Relaxed surfaces of CsRbBa3IrTa3O13 (Cmcm)

Miller indices refer to the conventional cell with roughly a = 5.7 Å, b = 39.5 Å, c = 5.7 Å. A slab's termination, or an adsorbate's site, needn't be the most stable one. Unless it was free, the lattice is the bulk crystal's, which may come from another functional.

A (111) slab (18 Ba, 6 Cs, 6 Ir, 78 O, 6 Rb and 18 Ta atoms), relaxed in r2SCAN+rVV10 with the first 48 atoms held:
132
Lattice="8.0708 0 0 2.0173 19.8287 0 0 0 28.116" pbc="T T F"
Rb 7.061 18.716 11.877
Cs 3.026 18.908 11.897
O 1.008 2.146 12.211
O 5.044 2.084 12.204
Ta 5.044 3.91 12.391
Ta 1.008 3.979 12.398
O 3.039 4.103 12.407
O 7.049 4.102 12.415
O 1.008 6.036 12.609
O 5.044 6.1 12.615
Ir 1.008 8.084 12.818
O 3.066 8.097 12.82
Ta 5.044 8.106 12.82
O 7.022 8.097 12.819
O 5.044 10.087 13.023
O 9.079 10.153 13.03
O 2.986 12.143 13.233
O 7.101 12.143 13.234
Ta 9.079 12.133 13.232
Ir 5.044 12.155 13.235
O 9.079 14.139 13.438
O 5.044 14.203 13.444
O 3.013 16.137 13.646
O 7.074 16.138 13.638
Ta 5.044 16.26 13.655
Ta 9.079 16.329 13.662
O 5.044 18.094 13.842
O 9.079 18.156 13.848
Cs 3.026 1.331 14.156
Rb 7.062 1.524 14.175
O 1.005 3.896 14.431
O 5.048 3.898 14.406
Ba 3.026 5.899 14.623
Ba 7.062 5.903 14.623
O 5.044 7.895 14.787
O 1.009 7.887 14.866
Ba 3.026 9.914 15.034
Ba 7.062 9.915 15.034
O 9.079 11.941 15.201
O 5.044 11.933 15.28
Ba 3.026 13.926 15.444
Ba 7.062 13.93 15.444
O 9.083 15.933 15.637
O 5.04 15.931 15.662
Rb 3.026 18.305 15.892
Cs 7.062 18.498 15.912
O 1.009 1.673 16.219
O 5.044 1.735 16.225
Cs 7.037 0.992 7.555
O 1.064 2.949 7.716
O 4.977 2.98 7.704
O 7.071 4.705 8.45
O 1 6.641 8.414
Ta 1.016 4.555 8.502
Ta 5.064 4.581 8.526
O 3.011 4.733 8.506
O 5.049 6.572 8.648
O 2.972 8.558 8.825
O 7.11 8.56 8.828
Ta 1.006 8.538 8.902
Ir 5.042 8.558 8.855
O 9.078 10.486 9.023
O 5.043 10.619 9.023
O 9.073 18.145 9.034
O 3.081 12.542 9.225
O 7.008 12.54 9.225
Ir 9.08 12.522 9.249
Ta 5.045 12.526 9.308
O 5.047 14.523 9.283
O 9.084 14.544 9.421
Rb 3.053 1.762 9.493
O 5.07 18.358 9.542
O 3.055 16.411 9.735
O 7.043 16.401 9.745
Ta 9.083 16.48 9.71
Ta 5.048 16.571 9.764
O 5.032 4.316 10.407
O 1.017 4.371 10.387
Ba 3.04 6.345 10.598
Ba 7.053 6.335 10.599
O 1.006 8.278 10.765
O 5.046 8.356 10.816
Ba 3.026 10.33 10.937
Ba 7.061 10.33 10.938
O 9.08 12.338 11.217
O 5.044 12.403 11.187
Ba 3.019 14.3 11.388
Ba 7.072 14.296 11.387
O 5.049 16.334 11.644
O 9.078 16.439 11.644
Ta 1.008 3.51 16.438
Ta 5.044 3.573 16.436
O 3.017 3.735 16.411
O 7.071 3.735 16.418
O 1.008 5.723 16.641
O 5.045 5.666 16.64
Ta 1.009 7.68 16.876
O 2.99 7.701 16.882
Ir 5.044 7.695 16.883
O 7.099 7.703 16.882
O 1.01 9.67 17.088
O 5.043 9.751 17.098
O 3.063 11.717 17.287
Ta 5.045 11.72 17.288
O 7.026 11.713 17.287
Ir 9.08 11.721 17.291
O 5.048 13.71 17.441
O 9.075 13.775 17.453
O 3.034 15.701 17.651
O 7.055 15.728 17.65
Ta 5.04 15.891 17.741
Ta 9.082 15.853 17.724
O 5.017 17.73 18.047
O 9.108 17.702 18.017
Rb 3.039 1.363 18.178
Cs 7.054 1.246 18.342
O 1.02 3.571 18.36
O 5.032 3.554 18.378
Ba 3.098 5.49 18.544
Ba 6.988 5.494 18.543
O 1.007 7.487 18.829
O 5.046 7.501 18.943
Ba 3.028 9.484 18.973
Ba 7.062 9.484 18.973
O 5.043 11.549 19.24
O 9.081 11.495 19.349
Ba 2.948 13.464 19.358
Ba 7.139 13.465 19.358
O 5.053 15.382 19.592
O 9.07 15.418 19.614
Rb 7.072 17.392 19.999
Cs 3.016 17.495 20.186

A (132) slab (30 Ba, 10 Cs, 10 Ir, 130 O, 10 Rb and 30 Ta atoms), relaxed in r2SCAN+rVV10:
220
Lattice="12.7603 0 0 -5.1047 20.0939 0 0 0 28.7284" pbc="T T F"
O 7.483 16.507 7.766
Rb 9.531 3.076 8.066
O 1.657 5.199 8.078
O 1.999 9.06 8.064
O 7.918 5.138 8.269
Ba 2.265 15.122 8.388
O 3.339 3.003 8.462
O -2.303 13.241 8.606
O 4.082 13.347 8.608
Cs 0.566 2.372 8.732
Ir 0.353 9.454 8.757
Ba 5.736 11.225 8.8
O -4.63 19.289 8.765
Cs 1.97 19.779 8.849
Ta 3.217 4.746 8.902
Ta -4.278 17.51 8.876
O 7.752 9.242 9.018
O -0.62 11.152 8.958
Ba 9.371 7.052 9.083
O -2.438 16.976 9.105
O -0.355 15.121 9.218
O 3.232 7 9.349
Ta -0.629 13.075 9.312
O 3.833 17.05 9.296
O 11.304 4.919 9.416
O 5.173 4.977 9.361
Ba 5.824 15.145 9.446
O 7.092 2.794 9.551
Ta 3.204 8.855 9.697
O 1.345 13.027 9.676
Ta 7.037 4.633 9.795
O 7.55 12.995 9.83
O -0.487 18.818 9.836
O 3.272 10.852 9.926
Ba 9.526 10.937 9.861
Ta -0.61 17.002 10.008
O -1.22 8.846 10.131
O 5.098 8.898 10.063
Ba 0.552 6.513 10.153
Rb 5.76 19.448 10.307
Ir 3.254 12.869 10.371
O 1.306 16.849 10.425
O 7.136 6.707 10.488
O 7.732 16.964 10.525
Rb 4.571 2.081 10.679
O 10.859 2.452 10.717
O 2.574 4.585 10.698
O 8.91 4.569 10.795
Ir 7.047 8.702 10.766
Ba -3.222 14.743 10.77
O 3.245 14.867 10.841
Ta 10.812 4.264 11.081
O 5.139 12.753 11.112
O -1.149 12.949 11.102
Ta 3.283 16.982 11.111
O 6.994 10.702 11.268
O 2.552 8.609 11.444
O 8.987 8.597 11.413
Ba 0.701 10.736 11.43
O 3.173 18.811 11.391
Cs -3.046 19.481 11.499
Ba 4.554 6.408 11.644
Ta 7.022 12.667 11.645
O 10.83 6.505 11.657
O -1.25 16.655 11.706
O 5.185 16.759 11.776
O -0.033 4.355 11.896
Cs 8.274 1.766 11.987
O 6.311 4.325 11.976
Ta -1.87 8.442 11.995
O 7.04 14.66 12.008
O 1.874 2.278 12.119
Ba 0.777 14.64 12.137
O 8.923 12.538 12.24
O 2.529 12.494 12.326
O -1.896 10.415 12.436
Ta 1.856 4.075 12.488
Ba 4.477 10.448 12.513
Ta 7.069 16.795 12.526
O -0.028 8.31 12.649
O 6.322 8.289 12.691
O 7.11 18.618 12.741
Rb 0.688 18.895 12.826
O 1.886 6.133 12.896
Ba 8.291 6.179 12.87
Ir -1.904 12.437 12.948
O -3.807 16.457 12.991
O 2.562 16.496 13.037
Rb 12.081 1.638 13.248
O 10.238 4.038 13.184
O 3.782 4.065 13.214
Ir 1.893 8.148 13.325
Ba 4.48 14.417 13.309
O -1.914 14.457 13.334
O 5.717 1.931 13.417
O 6.422 12.325 13.539
O 0.04 12.305 13.616
Ta 5.696 3.743 13.713
Ba 8.338 10.165 13.719
O 1.918 10.191 13.806
Ta -1.914 16.46 13.809
O 10.244 8.101 13.894
O -1.899 18.302 13.945
O 3.836 8.035 13.961
Ba -0.663 5.975 14.112
Cs 4.477 18.884 14.115
O 5.71 5.963 14.192
Ta 1.937 12.173 14.206
O 0.024 16.261 14.275
O 6.45 16.289 14.3
O 1.206 3.805 14.429
O 7.631 3.833 14.454
Ta 5.719 7.921 14.522
O 1.946 14.131 14.536
Cs 3.178 1.21 14.613
Ba 8.318 14.119 14.617
O 9.555 1.791 14.783
O -2.588 11.993 14.835
O 3.82 12.059 14.768
Ta 9.57 3.634 14.92
O 5.738 9.903 14.922
Ba -0.682 9.929 15.009
Ta 1.96 16.351 15.016
O 7.616 7.789 15.112
O 1.234 7.769 15.189
O 1.938 18.163 15.312
O 9.57 5.637 15.394
Ba 3.176 5.677 15.42
Ir 5.763 11.946 15.403
O 3.874 16.029 15.514
O -2.582 16.056 15.544
Rb -4.425 18.456 15.481
O 5.094 3.597 15.691
O 11.463 3.637 15.737
Ir 9.56 7.657 15.781
O 5.77 13.961 15.833
Rb 6.968 1.199 15.902
Ba -0.635 13.915 15.859
O 0.546 1.476 15.987
O 1.334 11.805 16.038
O 7.684 11.784 16.079
Ta 0.587 3.299 16.203
Ba 3.179 9.646 16.216
Ta 5.8 16.019 16.241
O 9.552 9.679 16.293
O 5.126 7.6 16.402
O -1.268 7.556 16.488
Ba 6.879 5.454 16.591
O 5.782 17.816 16.61
O 0.616 5.434 16.721
Ta 9.526 11.651 16.733
Cs -0.619 18.328 16.742
O 7.688 15.739 16.832
O 1.345 15.769 16.752
O 2.47 3.335 16.953
O 8.906 3.439 17.023
Ta 0.634 7.427 17.084
O -3.175 13.588 17.071
Ba 3.102 13.685 17.085
Cs 10.702 0.613 17.229
O 4.483 1.283 17.338
Ba 6.955 9.358 17.299
O -1.331 11.497 17.316
O 5.103 11.485 17.285
O 0.662 9.392 17.46
Ta 4.372 3.112 17.617
O 8.805 7.145 17.626
O 2.517 7.341 17.617
Ta -3.156 15.83 17.648
O 4.41 5.226 17.887
O -1.254 15.524 17.934
Ba 10.877 5.351 17.959
Ir 0.609 11.392 17.962
O 5.082 15.509 18.03
O -3.203 17.642 18.011
Rb 3.084 18.013 18.049
O -0.077 3.13 18.204
O 0.52 13.387 18.241
O 6.35 3.245 18.304
Rb 1.895 0.645 18.422
Ir 4.402 7.225 18.357
O 8.876 11.248 18.598
Ba 7.104 13.58 18.576
Ta 8.266 3.092 18.721
O 2.557 11.196 18.666
O 4.384 9.242 18.802
O 8.142 1.276 18.893
O 0.106 7.099 18.899
Ba -1.87 9.157 18.868
Ta 0.619 15.461 18.933
Ta 4.452 11.239 19.031
O 6.311 7.067 19.053
O 0.563 17.3 19.178
Ba 1.832 4.949 19.283
O -3.649 15.175 19.312
O 3.823 3.044 19.432
Ta 8.285 7.019 19.417
O 4.424 13.094 19.379
O 2.483 15.117 19.367
O 8.01 4.972 19.51
O 10.094 3.118 19.624
Ba -1.716 13.042 19.645
O -0.096 10.852 19.71
O 8.276 8.942 19.771
Ta 4.439 15.347 19.827
Cs 5.686 0.315 19.879
Ta 11.934 2.584 19.852
Ba 1.92 8.869 19.929
O 12.286 0.805 19.963
Ir 7.303 10.64 19.972
Cs 7.089 17.722 19.997
O 3.574 6.747 20.121
O 9.959 6.853 20.122
Ba 5.39 4.972 20.34
O 4.317 17.091 20.267
O -0.262 14.956 20.459
O 5.656 11.034 20.665
O 5.999 14.894 20.65
Rb -1.875 17.018 20.662
O 0.172 3.586 20.962

A (112) slab (30 Ba, 10 Cs, 10 Ir, 130 O, 10 Rb and 30 Ta atoms), relaxed in r2SCAN+rVV10:
220
Lattice="12.7603 0 0 2.5519 19.767 0 0 0 29.8954" pbc="T T F"
O 1.749 4.496 8.054
Rb 9.666 2.298 8.531
O 1.66 8.46 8.455
O 3.469 2.411 8.743
O 8.09 12.422 8.777
O 2.559 17.242 8.83
Ta 3.309 4.203 8.956
Ba 9.635 6.349 9.022
O 3.42 6.386 9.077
O 8.007 16.417 9.139
Cs 0.682 1.919 9.207
Ba 9.687 10.406 9.206
O 5.306 4.482 9.303
Ta 3.295 8.28 9.261
Cs 9.532 18.802 9.332
O 11.377 4.389 9.469
O 5.332 8.286 9.476
O 3.477 10.264 9.497
O 5.38 12.357 9.491
Ba 9.662 14.388 9.46
O 7.213 2.463 9.587
O 3.245 14.249 9.575
O 11.421 8.172 9.709
Ir 3.551 12.198 9.681
Ba 13.411 6.172 9.847
O 11.55 12.245 9.873
Ta 3.458 16.079 9.858
Ir 7.14 8.262 10.023
O 7.237 6.229 10.053
Ta 6.957 4.179 10.202
O 5.248 16.457 10.233
Ba 13.361 10.138 10.308
O 7.181 10.215 10.313
O 11.526 16.249 10.268
Ta 7.167 12.293 10.371
O 8.945 4.266 10.62
O 2.619 4.24 10.738
Ba 13.258 14.172 10.698
O 7.137 14.23 10.768
Ta 7.22 16.483 10.777
Rb 13.481 18.377 10.816
O 8.981 8.172 10.891
O 10.869 2.092 11.021
O 2.687 8.126 11.049
Rb 4.533 1.564 11.078
O 2.275 12.17 11.094
O 7.252 18.304 11.067
Ta 10.888 3.932 11.255
O 8.955 12.149 11.27
O 10.805 6.134 11.504
O 2.608 16.239 11.526
Ba 4.538 6.164 11.588
Ta 10.89 8.103 11.58
O 10.873 10.085 11.684
O 8.994 16.16 11.653
Ba 4.685 10.017 11.847
Ir 10.9 12.14 11.825
O 6.348 4.041 11.969
O 12.759 4.098 11.951
O 10.902 14.197 12.008
Ta 10.925 16.342 12.047
O 12.755 8.056 12.188
Ba 4.681 14.109 12.179
O 10.925 18.187 12.179
Cs 4.577 18.722 12.239
Cs 8.295 1.451 12.354
O 1.889 2.06 12.355
O 6.362 12.053 12.371
O 6.311 7.965 12.492
O 12.812 12.096 12.496
Ta 1.909 3.888 12.591
O 1.917 5.939 12.809
Ba 8.312 6.052 12.822
O 12.843 16.1 12.792
Ir 1.917 7.982 12.937
O 6.392 16.111 12.86
Ba 8.257 10.006 12.97
O 1.914 10.061 13.004
O 10.189 3.943 13.217
Ta 1.9 12.02 13.167
O 1.948 14.043 13.231
Ba 8.322 14.054 13.238
O 3.824 3.947 13.253
O 10.207 7.984 13.509
Ta 14.699 16.24 13.528
O 14.736 18.073 13.535
Rb 12.098 1.527 13.628
Rb 8.36 18.447 13.589
O 5.722 1.86 13.721
O 3.835 7.938 13.672
O 3.793 11.988 13.689
O 10.23 12.004 13.744
Ta 5.68 3.677 13.993
Ba 12.078 5.906 14.003
O 5.724 5.852 14.126
O 3.823 15.984 14.1
O 10.282 16.088 14.114
Ta 5.751 7.891 14.292
Ba 12.097 9.923 14.286
O 5.75 9.881 14.383
Ir 5.746 11.951 14.4
O 1.25 3.815 14.535
O 7.616 3.82 14.503
Ba 12.116 13.982 14.538
O 5.764 14.015 14.59
Ta 5.797 16.131 14.733
O 1.227 7.844 14.873
O 7.621 7.849 14.9
O 5.726 17.968 14.876
Cs 12.155 18.538 14.876
Cs 3.157 1.23 15.019
O 9.586 1.799 15.019
O 7.691 11.918 14.995
O 14.085 11.923 15.023
Ta 9.515 3.636 15.162
O 9.548 5.752 15.305
Ba 3.196 5.785 15.358
O 7.696 15.947 15.392
O 14.062 15.952 15.36
Ir 9.566 7.816 15.495
O 9.563 9.886 15.513
Ba 3.216 9.844 15.609
Ta 9.561 11.876 15.603
O 5.03 3.679 15.782
O 11.489 3.783 15.795
O 9.588 13.915 15.77
Ba 3.234 13.861 15.893
Ta 9.632 16.09 15.903
O 5.083 7.763 16.151
O 11.52 7.779 16.207
O 11.477 11.829 16.224
O 9.59 17.907 16.174
Rb 6.952 1.32 16.307
Rb 3.214 18.24 16.267
O 0.576 1.694 16.36
Ta 0.614 3.527 16.367
O 5.105 11.783 16.386
O 11.488 15.82 16.642
Ba 6.99 5.713 16.657
O 13.364 5.724 16.664
Ta 13.412 7.747 16.729
O 5.123 15.824 16.678
O 13.398 9.706 16.891
Ba 7.056 9.761 16.926
O 8.92 3.656 17.035
Ir 13.395 11.785 16.958
O 2.469 3.667 17.104
Ba 7 13.715 17.073
O 13.395 13.828 17.087
Ta 13.403 15.879 17.304
O 2.5 7.671 17.399
O 9.002 11.802 17.403
O 8.95 7.714 17.525
O 13.423 17.707 17.54
Cs 7.017 18.316 17.542
Cs 10.736 1.045 17.657
O 4.387 1.58 17.717
Ba 10.631 5.658 17.716
O 2.558 11.711 17.708
Ta 4.387 3.425 17.849
O 4.41 5.57 17.887
O 2.553 15.669 17.945
O 8.965 15.727 17.927
Ba 10.627 9.75 18.048
Ir 4.412 7.627 18.07
O 6.318 3.607 18.242
O 4.44 9.682 18.212
Ta 4.422 11.664 18.315
Ba 10.774 13.603 18.308
O 12.704 3.528 18.369
O 4.508 13.633 18.391
O 6.357 7.618 18.625
Ta 4.424 15.835 18.64
O 8.06 1.463 18.829
O 13.038 7.597 18.802
O 12.625 11.641 18.846
Rb 10.779 18.203 18.818
O 4.444 17.675 18.875
O 6.331 11.595 19.004
Rb 1.831 1.39 19.08
Ta 8.092 3.284 19.118
O 8.175 5.537 19.127
Ba 2.054 5.595 19.198
O 12.694 15.527 19.158
O 6.367 15.501 19.275
Ta 8.145 7.474 19.524
O 3.786 3.518 19.627
Ba 1.951 9.629 19.587
O 8.131 9.552 19.582
O 10.065 3.31 19.663
Ta 8.355 15.588 19.694
O 8.075 13.538 19.843
Ir 8.172 11.506 19.873
Ta 11.854 3.688 20.038
O 3.763 7.522 20.022
Ba 1.901 13.595 20.049
Ir 11.761 7.569 20.215
O 3.891 11.595 20.187
O 12.067 5.518 20.321
O 8.099 17.304 20.309
Ba 5.65 5.379 20.435
O 9.932 7.41 20.405
O 11.835 9.503 20.398
O 9.98 11.481 20.419
O 3.935 15.378 20.427
Cs 5.78 0.965 20.564
Ta 12.018 11.487 20.634
O 10.006 15.285 20.593
Ba 5.626 9.361 20.689
Cs 14.631 17.848 20.688
O 7.305 3.35 20.757
O 11.893 13.381 20.818
Ba 5.677 13.418 20.874
Ta 12.004 15.564 20.94
O 12.753 2.525 21.065
O 7.222 7.345 21.118
O 11.843 17.356 21.152
O 13.652 11.307 21.441
Rb 5.646 17.469 21.364
O 13.564 15.271 21.841
